Relaxed structures: Si0.78125Ge0.21875/Si0.5Ge0.4375Sn0.0625 on Si0.75Ge0.25(001)

Each layer is strained to the substrate's lattice, and an alloy is one quasirandom cell.

A superlattice of the two layers (Ge29Si64Sn3), relaxed in r2SCAN:
96
Lattice="7.7584 0 0 0 7.7584 0 0 0 33.3867" pbc="T T T"
Si 7.75 0.027 0.648
Si 3.89 0.03 0.666
Ge 3.918 3.842 0.715
Si 7.724 3.843 0.715
Si 1.933 0.036 1.988
Si 5.828 0.007 2.028
Si 1.918 3.842 2.037
Si 5.845 3.872 2.116
Si 1.932 1.923 3.395
Si 5.829 1.919 3.422
Ge 1.935 5.834 3.377
Si 5.827 5.839 3.414
Si 3.873 1.905 4.739
Si 0.008 1.926 4.767
Si 7.745 5.832 4.78
Si 3.895 5.854 4.763
Si 0.001 0.004 6.13
Si 3.879 0.01 6.137
Si 0.023 3.877 6.104
Ge 3.856 3.871 6.109
Si 1.931 0.02 7.475
Si 5.828 0.024 7.481
Si 1.91 3.861 7.501
Ge 5.851 3.858 7.51
Si 1.905 1.929 8.847
Si 5.852 1.906 8.877
Ge 1.93 5.832 8.874
Ge 5.827 5.859 8.906
Ge 3.873 1.904 10.217
Si 0.006 1.924 10.25
Si 0.01 5.835 10.299
Si 3.868 5.852 10.269
Si 0.005 0.01 11.647
Si 0.008 3.87 11.602
Ge 3.869 3.894 11.624
Si 3.873 7.745 11.65
Si 1.941 0.023 13.001
Si 5.817 0.001 12.999
Si 1.909 3.859 12.996
Si 5.847 3.88 12.96
Si 5.818 1.969 14.32
Si 5.824 5.792 14.329
Si 1.938 1.945 14.366
Ge 1.933 5.816 14.386
Si 3.9 1.987 15.69
Si 7.735 1.96 15.681
Si 3.929 5.776 15.728
Si 7.706 5.805 15.729
Ge 3.99 0.017 17.034
Ge 7.641 0.019 17.049
Si 3.894 3.868 17.119
Ge 7.744 3.867 17.135
Si 5.811 0.043 18.545
Si 5.786 3.846 18.525
Si 1.972 3.869 18.495
Sn 1.94 0.016 18.568
Si 5.806 1.955 19.937
Ge 5.806 5.815 19.895
Si 1.947 2.096 20.005
Si 1.949 5.671 19.954
Si 3.882 1.982 21.334
Si 7.75 2.01 21.304
Ge 0.025 5.749 21.332
Ge 3.849 5.78 21.364
Ge 0.09 0.039 22.651
Si 3.788 0.038 22.653
Si 3.893 3.844 22.768
Si 7.742 3.843 22.766
Ge 1.972 0.053 24.177
Ge 1.939 3.832 24.154
Ge 5.817 3.886 24.157
Sn 5.792 7.753 24.188
Si 1.949 1.955 25.64
Ge 1.948 5.809 25.58
Ge 5.813 2.06 25.71
Si 5.81 5.697 25.652
Si 0.033 1.979 27.015
Si 3.848 2.004 27.048
Ge 7.739 5.767 27.02
Ge 3.898 5.74 27.054
Ge 3.979 0.03 28.368
Ge 7.657 0.031 28.354
Ge 0.036 3.836 28.515
Si 3.851 3.837 28.521
Si 5.825 0.045 29.847
Sn 1.932 0.007 29.903
Si 5.798 3.831 29.853
Si 1.968 3.86 29.94
Ge 5.82 5.817 31.198
Si 5.819 1.94 31.263
Si 1.94 2.044 31.404
Si 1.939 5.704 31.35
Si 3.914 1.932 32.672
Si 7.724 1.963 32.685
Ge 3.889 5.822 32.689
Ge 7.749 5.787 32.702
